Relaxed structures from a DFT study of an N vacancy near the interface of pseudomorphic Al0.25Ga0.75N on GaN(0001)

They can include metastable forms and reference structures, such as a clean host or a free molecule. Learned potentials proposed many of the starting structures, and made any amorphous part.

A periodic cell (Al20Ga140N159, charge -2, net moment 1 μB), relaxed in HSE06:
319
Lattice="12.7344 0 0 0 11.0283 0 0 0 25.7721" pbc="T T T"
N 3.17 1.81 0.665
N 6.35 1.824 0.716
N 9.529 1.833 0.675
N 12.717 1.829 0.713
N 1.568 4.578 0.701
N 4.755 4.553 0.677
N 7.933 4.596 0.72
N 11.119 4.584 0.715
N 6.333 7.333 0.653
N 9.513 7.342 0.724
N 12.701 7.343 0.661
N 3.138 7.353 0.676
N 1.575 10.096 0.709
N 4.766 10.086 0.719
N 7.933 10.088 0.726
N 11.12 10.101 0.715
Ga 1.579 0.907 1.341
Ga 7.944 0.905 1.35
Ga 11.117 0.916 1.346
Ga 3.162 3.646 1.327
Ga 1.557 6.423 1.326
Ga 4.729 6.404 1.272
Ga 11.115 6.428 1.344
Ga 12.715 9.174 1.341
Ga 4.76 0.897 1.354
Ga 6.349 3.664 1.353
Ga 9.52 3.669 1.356
Ga 12.711 3.667 1.352
Ga 7.904 6.437 1.377
Ga 6.347 9.142 1.379
Ga 3.17 9.178 1.35
Ga 9.531 9.18 1.363
N 4.646 6.354 3.169
N 1.576 0.901 3.293
N 4.773 0.883 3.311
N 7.947 0.904 3.298
N 11.121 0.923 3.299
N 3.145 3.625 3.276
N 6.355 3.666 3.299
N 9.512 3.686 3.312
N 12.706 3.667 3.299
N 1.536 6.415 3.274
N 11.105 6.431 3.293
N 7.881 6.458 3.336
N 6.357 9.111 3.338
N 3.179 9.18 3.296
N 9.543 9.188 3.305
N 12.721 9.181 3.294
Ga 3.177 1.801 3.941
Ga 6.36 1.829 3.942
Ga 9.528 1.845 3.948
Ga 12.723 1.83 3.935
Ga 1.573 4.578 3.923
Ga 4.734 4.558 3.898
Ga 11.117 4.596 3.939
Ga 3.136 7.329 3.896
Ga 12.7 7.343 3.938
Ga 9.508 7.352 3.949
Ga 1.589 10.093 3.935
Ga 11.133 10.11 3.939
Ga 7.921 4.632 3.976
Ga 4.796 10.06 3.974
Ga 7.941 10.086 3.952
Ga 6.172 7.236 4.06
N 4.748 4.546 5.849
N 3.144 7.35 5.848
N 0.016 1.842 5.889
N 3.21 1.793 5.893
N 6.384 1.858 5.895
N 9.556 1.903 5.9
N 1.591 4.579 5.877
N 11.145 4.611 5.892
N 7.924 4.743 5.93
N 0.013 7.356 5.889
N 9.623 7.391 5.887
N 4.893 10.016 5.928
N 1.628 10.103 5.888
N 11.183 10.142 5.892
N 8.032 10.173 5.89
Ga 4.858 6.472 6.25
Ga 1.606 0.908 6.525
Ga 4.826 0.867 6.525
Ga 7.978 0.953 6.532
Ga 11.146 0.952 6.525
Ga 3.186 3.651 6.513
Ga 6.37 3.719 6.515
Ga 12.732 3.679 6.522
Ga 9.518 3.758 6.531
Ga 1.602 6.422 6.514
Ga 11.16 6.445 6.531
Ga 0.029 9.195 6.521
Ga 3.237 9.171 6.513
Ga 9.595 9.221 6.527
Ga 7.916 6.717 6.605
Ga 6.593 9.029 6.606
N 4.841 6.468 8.343
N 1.608 0.927 8.482
N 4.794 0.929 8.481
N 7.98 0.941 8.492
N 11.159 0.935 8.483
N 0.013 3.686 8.483
N 3.2 3.687 8.469
N 6.387 3.689 8.478
N 9.567 3.695 8.487
N 1.62 6.438 8.471
N 11.172 6.447 8.49
N 0.024 9.2 8.48
N 3.208 9.201 8.475
N 9.58 9.209 8.495
N 8.007 6.441 8.565
N 6.396 9.232 8.566
Ga 0.018 1.847 9.115
Ga 3.205 1.85 9.104
Ga 6.381 1.854 9.112
Ga 9.569 1.859 9.114
Ga 1.612 4.604 9.106
Ga 4.798 4.642 9.054
Ga 7.977 4.609 9.123
Ga 11.157 4.611 9.119
Ga 3.241 7.349 9.055
Ga 0.033 7.361 9.11
Ga 6.395 7.37 9.11
Ga 9.587 7.371 9.142
Ga 1.618 10.113 9.11
Ga 4.796 10.125 9.12
Ga 7.991 10.137 9.142
Ga 11.17 10.125 9.117
N 4.787 4.617 11.038
N 3.21 7.353 11.039
N 0.016 1.845 11.075
N 3.199 1.85 11.064
N 6.379 1.847 11.076
N 9.568 1.851 11.074
N 1.608 4.605 11.068
N 7.976 4.6 11.089
N 11.156 4.607 11.08
N 0.022 7.362 11.069
N 6.379 7.36 11.079
N 9.578 7.366 11.1
N 1.607 10.118 11.072
N 4.787 10.124 11.086
N 7.983 10.128 11.1
N 11.166 10.123 11.08
Ga 1.611 0.928 11.704
Ga 4.786 0.931 11.71
Ga 7.975 0.938 11.716
Ga 11.156 0.932 11.712
Ga 0.016 3.686 11.697
Ga 3.204 3.688 11.691
Ga 6.373 3.691 11.687
Ga 9.565 3.684 11.715
Ga 1.617 6.445 11.693
Ga 4.793 6.443 11.703
Ga 7.973 6.444 11.704
Ga 11.168 6.444 11.716
Ga 0.019 9.197 11.709
Ga 3.2 9.19 11.686
Ga 6.382 9.199 11.703
Ga 9.573 9.205 11.713
N 0.011 3.682 13.649
N 6.372 3.684 13.645
N 3.193 9.191 13.643
N 1.633 0.942 13.671
N 4.754 0.944 13.676
N 7.999 0.947 13.681
N 11.123 0.943 13.678
N 3.195 3.648 13.662
N 9.562 3.647 13.68
N 1.575 6.457 13.664
N 4.814 6.455 13.671
N 7.94 6.457 13.675
N 11.187 6.456 13.68
N 0.011 9.161 13.675
N 6.378 9.162 13.674
N 9.564 9.199 13.663
Ga 0.011 1.846 14.285
Al 3.192 1.846 14.268
Ga 6.374 1.849 14.285
Al 9.56 1.845 14.277
Ga 1.602 4.601 14.279
Ga 4.785 4.601 14.284
Ga 7.964 4.601 14.283
Ga 11.155 4.599 14.289
Al 0.014 7.357 14.271
Ga 3.194 7.358 14.284
Al 6.377 7.358 14.268
Ga 9.561 7.359 14.287
Ga 1.606 10.113 14.283
Ga 4.782 10.112 14.281
Ga 7.969 10.116 14.287
Ga 11.154 10.115 14.291
N 3.186 1.842 16.166
N 9.555 1.84 16.174
N 0.003 1.875 16.246
N 6.37 1.876 16.247
N 1.565 4.58 16.242
N 4.808 4.58 16.245
N 7.93 4.579 16.246
N 11.177 4.58 16.248
N 0.005 7.354 16.169
N 3.187 7.389 16.245
N 6.37 7.354 16.168
N 9.554 7.389 16.248
N 1.626 10.094 16.244
N 4.747 10.094 16.244
N 7.992 10.095 16.248
N 11.117 10.095 16.251
Ga 1.602 0.925 16.844
Ga 4.77 0.925 16.843
Ga 7.968 0.925 16.847
Ga 11.139 0.925 16.849
Al 0.003 3.678 16.841
Ga 3.186 3.67 16.844
Al 6.369 3.678 16.842
Ga 9.553 3.67 16.847
Ga 1.588 6.439 16.845
Ga 4.786 6.439 16.844
Ga 7.954 6.439 16.845
Ga 11.153 6.439 16.846
Ga 0.004 9.184 16.846
Al 3.186 9.192 16.841
Ga 6.369 9.184 16.844
Al 9.553 9.192 16.843
N 6.364 3.674 18.736
N 12.73 3.674 18.735
N 3.18 9.188 18.735
N 9.548 9.189 18.737
N 1.621 0.936 18.804
N 4.74 0.936 18.803
N 7.989 0.936 18.807
N 11.106 0.936 18.809
N 3.18 3.636 18.805
N 9.547 3.636 18.807
N 1.555 6.45 18.805
N 4.804 6.45 18.805
N 11.171 6.45 18.806
N 7.923 6.45 18.805
N 6.364 9.15 18.804
N 12.731 9.151 18.806
Al 3.18 1.834 19.405
Ga 6.364 1.843 19.408
Al 9.546 1.836 19.41
Ga 12.731 1.844 19.409
Ga 1.58 4.588 19.406
Ga 4.778 4.588 19.407
Ga 7.949 4.589 19.408
Ga 11.145 4.589 19.409
Al 12.729 7.35 19.407
Ga 3.179 7.358 19.406
Al 6.363 7.35 19.406
Ga 9.546 7.359 19.409
Ga 1.594 10.103 19.407
Ga 4.765 10.103 19.406
Ga 7.962 10.103 19.41
Ga 11.131 10.103 19.411
N 3.174 1.829 21.294
N 9.54 1.833 21.3
N 6.357 7.347 21.295
N 12.72 7.347 21.296
N 6.359 1.867 21.367
N 12.724 1.87 21.368
N 1.547 4.569 21.363
N 4.798 4.568 21.365
N 7.917 4.571 21.365
N 11.163 4.571 21.368
N 3.172 7.385 21.365
N 9.539 7.385 21.367
N 1.613 10.085 21.365
N 4.734 10.085 21.363
N 7.982 10.085 21.368
N 11.098 10.085 21.37
Ga 1.589 0.917 21.972
Ga 4.759 0.915 21.973
Ga 7.957 0.916 21.978
Ga 11.123 0.918 21.976
Ga 3.171 3.658 21.965
Al 6.359 3.667 21.97
Ga 9.538 3.662 21.976
Al 12.721 3.67 21.973
Ga 1.569 6.43 21.965
Ga 4.772 6.431 21.967
Ga 7.94 6.431 21.971
Ga 11.136 6.432 21.975
Al 3.174 9.187 21.968
Ga 6.357 9.175 21.971
Al 9.538 9.184 21.979
Ga 12.723 9.176 21.972
N 1.609 0.929 23.926
N 4.729 0.926 23.928
N 7.979 0.926 23.934
N 11.091 0.931 23.931
N 3.163 3.619 23.917
N 9.532 3.628 23.931
N 6.359 3.662 23.859
N 12.714 3.667 23.864
N 1.532 6.442 23.916
N 4.79 6.441 23.92
N 7.906 6.444 23.924
N 11.153 6.445 23.93
N 6.352 9.14 23.924
N 12.717 9.142 23.927
N 3.17 9.188 23.857
N 9.533 9.18 23.872
Al 3.17 1.822 24.541
Ga 6.353 1.831 24.539
Ga 12.718 1.834 24.535
Ga 1.57 4.581 24.526
Ga 4.763 4.57 24.513
Ga 7.936 4.588 24.542
Ga 11.127 4.583 24.538
Al 6.348 7.342 24.537
Ga 9.526 7.347 24.545
Al 12.711 7.343 24.54
Ga 3.157 7.352 24.511
Ga 1.581 10.097 24.533
Ga 4.761 10.093 24.541
Ga 7.943 10.093 24.547
Ga 11.12 10.098 24.538
Al 9.533 1.831 24.55

A periodic cell (Al40Ga280N319, charge +3), relaxed in HSE06:
639
Lattice="12.7344 11.0283 0 -12.7344 11.0283 0 0 0 25.7721" pbc="T T T"
N 0 1.841 0.708
N -4.779 4.595 0.708
N -1.59 4.596 0.708
N 1.588 4.593 0.71
N 4.772 4.576 0.705
N -6.368 7.352 0.663
N -3.187 7.355 0.707
N -0.006 7.354 0.664
N 3.165 7.36 0.705
N 6.366 7.353 0.723
N -11.14 10.107 0.707
N -7.961 10.106 0.707
N -4.775 10.106 0.707
N -1.596 10.107 0.707
N 1.589 10.11 0.71
N 4.758 10.121 0.705
N 7.974 10.121 0.705
N 11.143 10.111 0.709
N -9.553 12.861 0.665
N -6.368 12.864 0.709
N -3.184 12.861 0.665
N -0.003 12.869 0.708
N 3.178 12.871 0.665
N 6.366 12.871 0.71
N 9.554 12.871 0.665
N -4.775 15.604 0.705
N -1.59 15.621 0.71
N 1.588 15.624 0.708
N 4.776 15.623 0.708
N -3.167 18.389 0.705
N 0.004 18.382 0.665
N 3.185 18.383 0.707
Ga -3.185 3.678 1.323
Ga -0.006 3.674 1.337
Ga 3.169 3.655 1.321
Ga -4.783 6.438 1.325
Ga -1.596 6.437 1.323
Ga 1.566 6.432 1.321
Ga 4.727 6.406 1.256
Ga -9.55 9.188 1.338
Ga -6.368 9.182 1.325
Ga -3.187 9.188 1.338
Ga -0.007 9.186 1.323
Ga 3.17 9.198 1.331
Ga 6.366 9.245 1.256
Ga 9.562 9.198 1.331
Ga -11.141 11.945 1.323
Ga -7.965 11.942 1.324
Ga -4.771 11.942 1.324
Ga -1.595 11.945 1.323
Ga 1.592 11.954 1.323
Ga 4.764 11.97 1.321
Ga 7.968 11.97 1.321
Ga 11.14 11.954 1.323
Ga -6.368 14.689 1.331
Ga -3.172 14.684 1.321
Ga 0.004 14.703 1.337
Ga 3.182 14.707 1.323
Ga 6.366 14.713 1.338
Ga -4.73 17.434 1.256
Ga -1.569 17.46 1.321
Ga 1.594 17.465 1.323
Ga 4.781 17.466 1.325
Ga 0.005 20.214 1.323
N -3.185 3.677 3.286
N -0.002 3.676 3.297
N 3.18 3.672 3.29
N -4.779 6.434 3.287
N -1.594 6.435 3.286
N 1.586 6.433 3.29
N 4.754 6.422 3.284
N -9.552 9.19 3.295
N -6.368 9.187 3.287
N -3.185 9.19 3.295
N 0 9.189 3.288
N 3.183 9.19 3.299
N 6.366 9.214 3.284
N 9.549 9.19 3.299
N -11.144 11.947 3.286
N -7.961 11.947 3.288
N -4.776 11.947 3.288
N -1.593 11.946 3.286
N 1.592 11.948 3.288
N 11.14 11.948 3.288
N 4.772 11.952 3.29
N 7.96 11.952 3.29
N -6.368 14.704 3.299
N -3.183 14.7 3.29
N 0 14.704 3.297
N 3.182 14.706 3.286
N 6.366 14.705 3.297
N -4.757 17.45 3.284
N -1.588 17.462 3.29
N 1.591 17.463 3.286
N 4.777 17.463 3.287
N -0.002 20.217 3.287
Ga 6.366 7.352 3.411
Ga 0.001 1.837 3.92
Ga -4.776 4.6 3.921
Ga -1.595 4.599 3.92
Ga 1.584 4.591 3.917
Ga 4.77 4.571 3.901
Ga -6.368 7.352 3.925
Ga -3.19 7.352 3.92
Ga -0.015 7.356 3.917
Ga 3.159 7.36 3.901
Ga -11.14 10.108 3.92
Ga -7.958 10.104 3.921
Ga -4.779 10.104 3.921
Ga -1.597 10.108 3.92
Ga 1.578 10.117 3.921
Ga 4.755 10.127 3.901
Ga 7.976 10.127 3.901
Ga 11.154 10.117 3.921
Ga -9.554 12.853 3.916
Ga -6.368 12.85 3.921
Ga -3.183 12.853 3.916
Ga -0.004 12.865 3.92
Ga 3.173 12.877 3.917
Ga 6.366 12.876 3.917
Ga 9.559 12.877 3.916
Ga -4.772 15.599 3.901
Ga -1.586 15.619 3.917
Ga 1.593 15.627 3.92
Ga 4.773 15.629 3.921
Ga -3.161 18.389 3.901
Ga 0.012 18.384 3.916
Ga 3.187 18.38 3.92
N 0.004 1.837 5.88
N -4.775 4.594 5.881
N -1.588 4.6 5.88
N 1.595 4.597 5.884
N 4.78 4.581 5.874
N -6.368 7.351 5.882
N -3.19 7.353 5.879
N -0.016 7.361 5.876
N 3.172 7.365 5.874
N -11.143 10.107 5.879
N -7.958 10.107 5.88
N -4.779 10.107 5.88
N -1.594 10.106 5.879
N 1.593 10.108 5.883
N 4.758 10.113 5.874
N 7.973 10.113 5.874
N 11.139 10.108 5.883
N -9.551 12.848 5.877
N -3.186 12.848 5.877
N -6.368 12.87 5.883
N -0.006 12.865 5.881
N 3.165 12.877 5.877
N 6.366 12.863 5.884
N 9.567 12.877 5.877
N -4.782 15.609 5.873
N -1.598 15.625 5.884
N 1.586 15.628 5.88
N 4.772 15.623 5.881
N -3.175 18.393 5.873
N 0.014 18.39 5.876
N 3.187 18.381 5.879
Ga 3.14 3.616 6.526
Ga -3.18 3.693 6.521
Ga -0.012 3.671 6.522
Ga -4.78 6.435 6.52
Ga -1.611 6.435 6.521
Ga 1.517 6.426 6.526
Ga -9.548 9.188 6.52
Ga -6.368 9.185 6.52
Ga -3.189 9.188 6.52
Ga -0.011 9.197 6.524
Ga 3.16 9.204 6.547
Ga 9.572 9.204 6.547
Ga -11.149 11.934 6.522
Ga -7.957 11.932 6.523
Ga -4.78 11.932 6.523
Ga -1.588 11.934 6.522
Ga 1.579 11.951 6.523
Ga 4.744 12.017 6.526
Ga 7.988 12.017 6.526
Ga 11.152 11.951 6.523
Ga -3.143 14.644 6.526
Ga -6.368 14.678 6.547
Ga 0.009 14.699 6.522
Ga 3.177 14.722 6.521
Ga 6.366 14.72 6.521
Ga -1.519 17.454 6.526
Ga 1.608 17.464 6.521
Ga 4.777 17.464 6.52
Ga 0.008 20.225 6.523
Ga 4.419 6.229 6.658
Ga 6.366 9.601 6.658
Ga -4.422 17.257 6.658
N -3.184 3.676 8.473
N 0.001 3.678 8.476
N 3.186 3.679 8.473
N -4.776 6.432 8.473
N -1.593 6.433 8.473
N 1.594 6.435 8.473
N 4.767 6.43 8.485
N -9.552 9.19 8.476
N -6.368 9.19 8.474
N -3.185 9.19 8.476
N -0.001 9.19 8.475
N 3.181 9.191 8.487
N 6.366 9.198 8.484
N 9.551 9.191 8.487
N -11.144 11.948 8.474
N -7.96 11.948 8.475
N -4.776 11.947 8.475
N -1.593 11.948 8.474
N 1.59 11.948 8.475
N 4.774 11.944 8.472
N 7.957 11.944 8.472
N 11.142 11.948 8.475
N -6.368 14.704 8.487
N -3.188 14.707 8.473
N -0.003 14.706 8.476
N 3.182 14.705 8.473
N 6.366 14.702 8.476
N -4.77 17.458 8.485
N -1.597 17.463 8.472
N 1.59 17.461 8.473
N 4.774 17.46 8.473
N -0.002 20.219 8.475
Ga 0.002 1.838 9.121
Ga -4.775 4.599 9.119
Ga -1.595 4.598 9.12
Ga 1.585 4.592 9.126
Ga -6.368 7.351 9.115
Ga -3.189 7.351 9.118
Ga -0.014 7.356 9.122
Ga 6.366 7.353 9.116
Ga -11.14 10.108 9.12
Ga -7.958 10.104 9.118
Ga -4.778 10.104 9.119
Ga -1.597 10.108 9.12
Ga 1.572 10.12 9.128
Ga 11.16 10.12 9.128
Ga -6.368 12.845 9.128
Ga -9.553 12.854 9.123
Ga -3.184 12.854 9.122
Ga -0.004 12.867 9.121
Ga 3.174 12.876 9.122
Ga 6.366 12.875 9.126
Ga 9.558 12.876 9.122
Ga -1.588 15.621 9.126
Ga 1.593 15.626 9.12
Ga 4.773 15.627 9.119
Ga 0.011 18.384 9.123
Ga 3.186 18.379 9.118
Ga 4.774 4.556 9.159
Ga 3.148 7.372 9.159
Ga 4.74 10.13 9.159
Ga 7.992 10.13 9.159
Ga -4.777 15.584 9.159
Ga -3.15 18.401 9.159
N 6.366 7.353 11.045
N -0.001 1.836 11.071
N -4.774 4.595 11.069
N -1.594 4.596 11.07
N 1.595 4.598 11.072
N 4.773 4.597 11.085
N -3.184 7.349 11.069
N -6.368 7.352 11.064
N 0.001 7.352 11.067
N 3.183 7.351 11.085
N -11.147 10.111 11.07
N -7.958 10.112 11.07
N -4.779 10.112 11.07
N -1.59 10.111 11.07
N 1.589 10.111 11.074
N 4.776 10.11 11.085
N 7.956 10.11 11.085
N 11.143 10.111 11.074
N -9.551 12.869 11.067
N -6.368 12.865 11.074
N -3.185 12.869 11.067
N -0.002 12.864 11.071
N 3.183 12.865 11.066
N 6.366 12.861 11.072
N 9.549 12.865 11.066
N -4.775 15.625 11.085
N -1.598 15.626 11.072
N 1.592 15.625 11.07
N 4.771 15.623 11.069
N -3.186 18.379 11.085
N -0.004 18.38 11.067
N 3.182 18.378 11.069
Ga -3.185 3.677 11.717
Ga -0.004 3.675 11.707
Ga 3.175 3.669 11.728
Ga -4.779 6.435 11.714
Ga -1.594 6.434 11.717
Ga 1.581 6.431 11.728
Ga 4.776 6.435 11.729
Ga -9.551 9.189 11.704
Ga -6.368 9.187 11.715
Ga -3.186 9.189 11.704
Ga -0.005 9.188 11.72
Ga 3.174 9.195 11.724
Ga 6.366 9.189 11.729
Ga 9.557 9.195 11.724
Ga -11.143 11.947 11.718
Ga -7.963 11.944 11.72
Ga -4.774 11.944 11.72
Ga -1.594 11.947 11.718
Ga 1.591 11.951 11.721
Ga 4.772 11.958 11.728
Ga 7.96 11.958 11.728
Ga 11.141 11.951 11.721
Ga -6.368 14.695 11.724
Ga -3.178 14.697 11.728
Ga 0.001 14.704 11.707
Ga 3.183 14.705 11.717
Ga 6.366 14.709 11.705
Ga -4.778 17.463 11.73
Ga -1.583 17.459 11.728
Ga 1.592 17.462 11.717
Ga 4.777 17.463 11.714
Ga 0.003 20.217 11.72
N 0 3.677 13.648
N -9.552 9.191 13.647
N -3.185 9.191 13.647
N -0.002 14.705 13.648
N 6.366 14.703 13.647
N -3.184 3.64 13.671
N 3.183 3.643 13.677
N -4.806 6.45 13.669
N -1.562 6.451 13.671
N 1.562 6.451 13.677
N 4.807 6.452 13.674
N -6.369 9.156 13.67
N -0.001 9.156 13.673
N 3.183 9.19 13.657
N 6.366 9.153 13.674
N 9.549 9.191 13.657
N -11.113 11.966 13.672
N -7.99 11.966 13.673
N -4.747 11.966 13.673
N -1.623 11.965 13.672
N 1.621 11.964 13.673
N 4.745 11.964 13.676
N 7.987 11.964 13.676
N 11.111 11.964 13.673
N -6.368 14.705 13.657
N -3.185 14.671 13.677
N 3.182 14.669 13.671
N -4.809 17.481 13.674
N -1.564 17.479 13.677
N 1.559 17.479 13.671
N 4.804 17.478 13.669
N -0.002 20.184 13.673
Ga 0 1.841 14.295
Ga -4.778 4.595 14.293
Ga -1.592 4.595 14.294
Ga 1.587 4.593 14.3
Ga 4.775 4.594 14.303
Al -6.368 7.352 14.276
Ga -3.186 7.354 14.292
Al -0.003 7.353 14.282
Ga 3.181 7.354 14.303
Al 6.366 7.352 14.292
Ga -11.14 10.108 14.294
Ga -7.961 10.107 14.293
Ga -4.775 10.107 14.293
Ga -1.596 10.108 14.294
Ga 1.589 10.11 14.3
Ga 4.772 10.11 14.302
Ga 7.96 10.11 14.303
Ga 11.143 10.11 14.3
Al -9.552 12.865 14.283
Ga -6.368 12.864 14.299
Al -3.185 12.865 14.283
Ga -0.002 12.869 14.295
Al 3.181 12.868 14.283
Ga 6.366 12.871 14.299
Al 9.551 12.868 14.282
Ga -4.777 15.622 14.303
Ga -1.589 15.621 14.3
Ga 1.589 15.623 14.294
Ga 4.776 15.623 14.293
Ga -3.184 18.382 14.303
Al 0.001 18.381 14.282
Ga 3.183 18.382 14.292
N -0.001 1.873 16.247
N -4.807 4.577 16.244
N -1.563 4.578 16.245
N 1.561 4.578 16.25
N -6.368 7.352 16.168
N -3.185 7.387 16.244
N 0 7.352 16.173
N 6.366 7.352 16.179
N -11.114 10.092 16.246
N -7.991 10.092 16.245
N -4.746 10.092 16.245
N -1.623 10.092 16.246
N 1.622 10.092 16.25
N 11.111 10.092 16.25
N -9.552 12.867 16.173
N -6.368 12.902 16.25
N -3.185 12.867 16.173
N -0.001 12.901 16.247
N 3.183 12.866 16.173
N 6.366 12.901 16.249
N 9.549 12.866 16.173
N -1.563 15.606 16.25
N 1.56 15.606 16.245
N 4.804 15.606 16.245
N -0.002 18.38 16.173
N 3.182 18.415 16.244
N 4.805 4.579 16.252
N 3.184 7.387 16.252
N 4.745 10.091 16.251
N 7.987 10.091 16.251
N -4.807 15.608 16.252
N -3.186 18.415 16.252
Al -0.002 3.676 16.849
Ga -4.784 6.438 16.849
Al -9.552 9.19 16.846
Ga -6.368 9.181 16.85
Al -3.185 9.19 16.846
Al 0 14.704 16.849
Al 6.366 14.706 16.847
Ga 4.782 17.466 16.849
Ga -3.185 3.669 16.851
Ga 3.182 3.667 16.856
Ga -1.587 6.437 16.851
Ga 1.582 6.438 16.855
Ga 4.781 6.438 16.86
Ga -0.002 9.182 16.853
Al 3.182 9.191 16.853
Ga 6.366 9.182 16.861
Al 9.55 9.191 16.853
Ga -11.137 11.951 16.852
Ga -7.968 11.95 16.853
Ga -4.769 11.95 16.853
Ga -1.6 11.951 16.852
Ga 1.598 11.953 16.854
Ga 4.767 11.953 16.855
Ga 7.965 11.953 16.855
Ga 11.134 11.953 16.853
Al -6.368 14.704 16.853
Ga -3.184 14.695 16.856
Ga 3.183 14.697 16.851
Ga -4.784 17.466 16.861
Ga -1.584 17.466 16.856
Ga 1.584 17.466 16.851
Ga 0 20.21 16.853
N -0.001 3.676 18.739
N -9.552 9.19 18.737
N -3.185 9.19 18.737
N 3.183 9.19 18.744
N 9.549 9.19 18.744
N -6.368 14.706 18.744
N -0.001 14.704 18.739
N 6.366 14.705 18.738
N -3.185 3.639 18.807
N 3.183 3.639 18.811
N -4.809 6.452 18.805
N -1.561 6.452 18.806
N 1.559 6.452 18.811
N 4.807 6.452 18.816
N -6.368 9.153 18.805
N -0.001 9.153 18.808
N 6.366 9.152 18.816
N -11.111 11.966 18.807
N -7.992 11.966 18.808
N -4.744 11.966 18.808
N -1.625 11.966 18.807
N 1.623 11.966 18.808
N 4.742 11.965 18.811
N 7.99 11.965 18.811
N 11.109 11.966 18.808
N -3.185 14.668 18.811
N 3.183 14.667 18.806
N -4.81 17.481 18.816
N -1.561 17.481 18.811
N 1.558 17.48 18.806
N 4.807 17.48 18.805
N -0.001 20.181 18.808
Ga -0.001 1.846 19.41
Ga -4.783 4.593 19.408
Ga -1.587 4.592 19.409
Ga 1.583 4.591 19.41
Ga 4.78 4.591 19.415
Al -6.368 7.352 19.407
Ga -3.186 7.36 19.408
Al -0.003 7.353 19.409
Ga 3.182 7.36 19.415
Al 6.366 7.352 19.418
Ga -11.136 10.105 19.409
Ga -7.966 10.104 19.408
Ga -4.77 10.104 19.408
Ga -1.601 10.105 19.409
Ga 1.596 10.106 19.41
Ga 4.768 10.107 19.415
Ga 7.965 10.107 19.415
Ga 11.136 10.106 19.41
Al -9.552 12.865 19.409
Ga -6.368 12.872 19.41
Al -3.185 12.865 19.409
Ga -0.002 12.874 19.41
Al 3.182 12.868 19.409
Ga 6.366 12.876 19.41
Al 9.55 12.868 19.409
Ga -4.783 15.619 19.415
Ga -1.585 15.619 19.41
Ga 1.585 15.62 19.409
Ga 4.781 15.621 19.408
Ga -3.184 18.388 19.415
Al 0 18.381 19.409
Ga 3.183 18.388 19.408
N -6.368 7.352 21.297
N -0.002 7.353 21.299
N 6.366 7.352 21.313
N -9.552 12.865 21.3
N -3.185 12.865 21.3
N 3.182 12.867 21.3
N 9.55 12.867 21.3
N 0 18.381 21.3
N -0.001 1.875 21.369
N -4.809 4.577 21.367
N -1.561 4.577 21.368
N 1.557 4.576 21.37
N 4.806 4.578 21.377
N -3.185 7.39 21.367
N 3.183 7.389 21.377
N -11.111 10.091 21.368
N -7.992 10.09 21.367
N -4.745 10.09 21.367
N -1.626 10.091 21.368
N 1.622 10.091 21.37
N 4.743 10.091 21.378
N 7.989 10.091 21.378
N 11.11 10.091 21.37
N -6.368 12.902 21.369
N -0.001 12.904 21.369
N 6.366 12.905 21.369
N -4.808 15.606 21.378
N -1.56 15.604 21.37
N 1.559 15.605 21.368
N 4.806 15.605 21.367
N -3.185 18.417 21.378
N 3.183 18.418 21.367
Ga -3.185 3.67 21.966
Al -0.003 3.676 21.968
Ga 3.179 3.664 21.965
Ga -4.785 6.438 21.965
Ga -1.588 6.438 21.966
Ga 1.579 6.436 21.965
Ga 4.781 6.437 21.974
Al -9.551 9.19 21.967
Ga -6.368 9.181 21.966
Al -3.186 9.19 21.967
Ga -0.003 9.182 21.966
Al 3.179 9.192 21.968
Ga 6.366 9.183 21.974
Al 9.553 9.192 21.968
Ga -7.968 11.949 21.966
Ga -4.769 11.949 21.966
Ga -11.137 11.95 21.966
Ga -1.6 11.95 21.966
Ga 1.597 11.953 21.966
Ga 4.766 11.957 21.965
Ga 7.966 11.957 21.965
Ga 11.135 11.953 21.966
Al -6.368 14.7 21.968
Ga -3.181 14.693 21.965
Al 0.001 14.704 21.968
Ga 3.183 14.698 21.966
Al 6.366 14.708 21.968
Ga -4.783 17.465 21.974
Ga -1.581 17.464 21.965
Ga 1.586 17.466 21.966
Ga 4.782 17.467 21.965
Ga 0.001 20.21 21.966
N -3.185 3.639 23.927
N 3.179 3.633 23.928
N -0.002 3.676 23.865
N -4.811 6.454 23.925
N -1.561 6.453 23.926
N 1.552 6.451 23.928
N 4.809 6.453 23.949
N -9.552 9.19 23.863
N -6.368 9.15 23.925
N -3.185 9.19 23.863
N -0.002 9.151 23.927
N 3.179 9.193 23.866
N 6.366 9.151 23.949
N 9.553 9.193 23.866
N -11.11 11.966 23.927
N -7.995 11.965 23.927
N -4.742 11.965 23.927
N -1.626 11.966 23.927
N 1.625 11.968 23.928
N 4.739 11.972 23.928
N 7.993 11.972 23.928
N 11.107 11.968 23.928
N -6.368 14.7 23.866
N -3.181 14.662 23.928
N 0 14.704 23.865
N 3.183 14.667 23.927
N 6.366 14.706 23.864
N -4.811 17.481 23.949
N -1.554 17.48 23.928
N 1.558 17.482 23.926
N 4.809 17.482 23.925
N 0 20.179 23.928
Ga 0 1.843 24.521
Ga -4.781 4.596 24.521
Ga -1.59 4.595 24.521
Ga 1.583 4.591 24.52
Ga 4.775 4.579 24.509
Al -6.368 7.352 24.532
Ga -3.187 7.357 24.521
Al -0.007 7.353 24.53
Ga 3.169 7.361 24.509
Al 6.366 7.352 24.54
Ga -11.137 10.106 24.521
Ga -7.964 10.103 24.521
Ga -4.773 10.103 24.521
Ga -1.6 10.106 24.521
Ga 1.587 10.111 24.52
Ga 4.76 10.118 24.509
Ga 7.972 10.118 24.509
Ga 11.145 10.111 24.52
Al -9.553 12.861 24.531
Ga -6.368 12.862 24.52
Al -3.184 12.861 24.531
Ga -0.002 12.872 24.521
Al 3.179 12.872 24.531
Ga 6.366 12.878 24.52
Al 9.553 12.872 24.531
Ga -4.777 15.607 24.509
Ga -1.585 15.619 24.52
Ga 1.588 15.623 24.521
Ga 4.778 15.624 24.521
Ga -3.171 18.389 24.509
Al 0.005 18.381 24.53
Ga 3.185 18.385 24.521
